Relaxed structures from a DFT study of interstitial O at the asymmetric 86° grain boundary (8 -9 1 5)/(4 -3 -1 -15) in hcp Ru

They can include metastable forms and reference structures, such as a clean host or a free molecule. Learned potentials proposed many of the starting structures, and made any amorphous part.

The boundary with its guests taken out again (Ru232), relaxed in r2SCAN:
232
Lattice="9.7382 0 0.0067 0.3638 10.6345 -0.0086 -2.414 3.8994 30.8908" pbc="T T T"
Ru 4.485 9.546 0.02
Ru 7.106 9.277 0.233
Ru 5.613 7.102 0.284
Ru 6.733 4.657 0.548
Ru 8.233 6.833 0.502
Ru 7.856 2.217 0.807
Ru 9.358 4.391 0.766
Ru 0.748 1.951 1.025
Ru 9.349 10.404 1.062
Ru 0.743 7.96 1.314
Ru 2.239 10.138 1.289
Ru 3.367 7.7 1.538
Ru 1.874 5.519 1.585
Ru 4.5 5.253 1.812
Ru 2.999 3.077 1.851
Ru 4.126 0.63 2.113
Ru 5.614 2.811 2.059
Ru 6.736 0.366 2.315
Ru 5.62 8.827 2.37
Ru 6.752 6.375 2.637
Ru 8.234 8.548 2.581
Ru 9.364 6.108 2.831
Ru 7.88 3.926 2.91
Ru 8.99 1.49 3.144
Ru 0.764 3.676 3.109
Ru 1.89 1.224 3.345
Ru 0.757 9.682 3.424
Ru 3.381 9.408 3.614
Ru 1.863 7.249 3.668
Ru 4.502 6.978 3.855
Ru 2.987 4.807 3.95
Ru 4.098 2.334 4.213
Ru 5.613 4.52 4.161
Ru 6.709 2.067 4.413
Ru 5.565 10.521 4.497
Ru 8.202 10.286 4.641
Ru 6.736 8.1 4.75
Ru 9.373 7.822 4.925
Ru 7.885 5.645 4.986
Ru 9.018 3.254 5.237
Ru 0.776 5.41 5.228
Ru 0.381 0.777 5.388
Ru 1.879 2.946 5.515
Ru 1.91 8.99 5.752
Ru 3.337 11.153 5.802
Ru 3.033 6.553 5.942
Ru 4.522 8.699 6.074
Ru 5.61 6.268 6.184
Ru 4.143 4.022 6.293
Ru 6.798 3.745 6.483
Ru 7.882 1.365 6.609
Ru 5.242 1.597 6.641
Ru 9.322 9.537 6.84
Ru 6.713 9.86 6.866
Ru 7.88 7.354 7.081
Ru 0.864 7.177 7.266
Ru 9.034 4.987 7.368
Ru 1.92 4.673 7.492
Ru 2.922 2.141 7.82
Ru 0.373 1.286 7.864
Ru 4.059 5.792 8.174
Ru 4.037 10.202 8.17
Ru 6.633 5.418 8.391
Ru 1.418 9.594 8.523
Ru 5.223 3.383 8.598
Ru 5.693 8.09 8.564
Ru 7.12 11.668 8.814
Ru 8.078 3.128 8.872
Ru 8.177 9.093 8.992
Ru 0.874 3.274 9.164
Ru 3.132 7.904 9.295
Ru 0.439 7.373 9.675
Ru 4.54 1.419 9.909
Ru 7.696 6.814 9.999
Ru 2.378 11.546 9.986
Ru -0.267 10.977 10.27
Ru 2.356 5.478 10.356
Ru 5.044 6.092 10.36
Ru -0.296 5.001 10.579
Ru 4.243 9.679 10.839
Ru 6.815 10.298 10.762
Ru 6.828 4.261 10.863
Ru 1.618 9.178 11.072
Ru 4.23 3.732 11.171
Ru 1.674 3.165 11.465
Ru 8.767 8.64 11.474
Ru 8.71 2.583 11.604
Ru 6.11 7.985 11.67
Ru 6.123 1.967 11.944
Ru 3.454 7.376 11.891
Ru 0.873 6.763 12.159
Ru 3.831 11.961 12.202
Ru 1.214 11.41 12.431
Ru 7.969 6.161 12.456
Ru 8.35 10.834 12.729
Ru 5.352 5.544 12.776
Ru 2.743 4.981 12.921
Ru 5.684 10.18 13.033
Ru 0.109 4.38 13.153
Ru 3.098 9.62 13.235
Ru 7.239 3.782 13.441
Ru 0.498 9.021 13.547
Ru 4.606 3.185 13.715
Ru 7.598 8.408 13.787
Ru 1.983 2.59 14.015
Ru 4.973 7.81 14.04
Ru -0.627 2.019 14.259
Ru 2.355 7.21 14.281
Ru -0.257 6.617 14.518
Ru 6.847 12.044 14.501
Ru 6.857 6.029 14.82
Ru 4.218 11.456 14.797
Ru 1.596 10.865 15.021
Ru 4.223 5.428 15.105
Ru 1.609 4.845 15.312
Ru 8.724 10.264 15.302
Ru -1.015 4.245 15.593
Ru 6.101 9.663 15.584
Ru 3.486 9.08 15.791
Ru 6.113 3.643 15.874
Ru 3.491 3.053 16.098
Ru 0.852 8.479 16.075
Ru 0.862 2.464 16.395
Ru 7.966 7.891 16.377
Ru 5.354 7.298 16.615
Ru 8.336 12.489 16.636
Ru 2.736 6.698 16.856
Ru 5.726 11.918 16.88
Ru 0.111 6.1 17.109
Ru 3.103 11.323 17.181
Ru 7.211 5.488 17.349
Ru 0.47 10.726 17.455
Ru 4.612 4.888 17.66
Ru 7.6 10.128 17.742
Ru 2.025 4.328 17.863
Ru 4.966 9.527 17.975
Ru 2.357 8.965 18.119
Ru -0.641 3.674 18.167
Ru -0.26 8.348 18.44
Ru 6.495 3.099 18.465
Ru 3.878 2.547 18.694
Ru 6.836 7.745 18.737
Ru 4.255 7.132 19.005
Ru 1.586 12.541 18.951
Ru 1.599 6.524 19.226
Ru -1.001 11.925 19.292
Ru -1.058 5.869 19.422
Ru 6.035 11.343 19.43
Ru 3.479 10.776 19.724
Ru 6.092 5.33 19.823
Ru 0.881 10.247 20.033
Ru 0.894 4.21 20.134
Ru 3.466 4.83 20.057
Ru 8.005 9.507 20.316
Ru 2.665 8.416 20.536
Ru 5.353 9.03 20.54
Ru 7.976 3.531 20.626
Ru 5.331 2.962 20.91
Ru 0.013 7.694 20.897
Ru 3.169 13.089 20.987
Ru 7.27 7.135 21.22
Ru 4.577 6.604 21.601
Ru 6.835 11.235 21.731
Ru -0.468 5.415 21.904
Ru -0.369 11.38 22.023
Ru 0.589 2.84 22.082
Ru 2.016 6.418 22.332
Ru 2.486 11.125 22.297
Ru 6.292 4.914 22.372
Ru 1.076 9.09 22.504
Ru 3.672 4.307 22.725
Ru 3.65 8.716 22.722
Ru 7.336 13.222 23.032
Ru 4.787 12.367 23.076
Ru 5.789 9.835 23.403
Ru -1.325 9.521 23.527
Ru 6.845 7.331 23.63
Ru -0.171 7.154 23.814
Ru 0.996 4.649 24.03
Ru -1.613 4.971 24.055
Ru 2.467 12.911 24.255
Ru -0.173 13.143 24.287
Ru 0.912 10.763 24.413
Ru 3.566 10.486 24.602
Ru 2.099 8.24 24.711
Ru 3.187 5.809 24.821
Ru 4.676 7.955 24.954
Ru 4.372 3.355 25.093
Ru 5.799 5.518 25.144
Ru 5.831 11.562 25.381
Ru 7.328 13.731 25.507
Ru 6.933 9.098 25.668
Ru -1.309 11.255 25.659
Ru -0.176 8.863 25.91
Ru -1.663 6.686 25.971
Ru 0.973 6.409 26.146
Ru -0.493 4.222 26.255
Ru 2.144 3.988 26.399
Ru 1 12.441 26.483
Ru 2.096 9.988 26.735
Ru 3.612 12.174 26.682
Ru 4.722 9.701 26.945
Ru 3.207 7.53 27.041
Ru 5.846 7.259 27.227
Ru 4.328 5.1 27.281
Ru 6.953 4.826 27.472
Ru 5.819 13.284 27.551
Ru 6.945 10.832 27.787
Ru -1.281 13.018 27.752
Ru -0.171 10.583 27.985
Ru -1.655 8.4 28.065
Ru -0.525 5.96 28.315
Ru 0.957 8.133 28.259
Ru 2.089 5.681 28.526
Ru 0.973 14.142 28.581
Ru 2.095 11.697 28.837
Ru 3.583 13.879 28.782
Ru 4.711 11.431 29.044
Ru 3.209 9.255 29.083
Ru 5.835 8.989 29.311
Ru 4.342 6.808 29.358
Ru 5.47 4.37 29.607
Ru 6.966 6.549 29.582
Ru -1.64 4.104 29.833
Ru 6.961 12.557 29.871
Ru -1.649 10.117 30.13
Ru -0.147 12.291 30.089
Ru 0.976 9.851 30.347
Ru -0.524 7.675 30.393
Ru 2.096 7.406 30.612
Ru 0.603 5.231 30.662
Ru 3.224 4.962 30.876
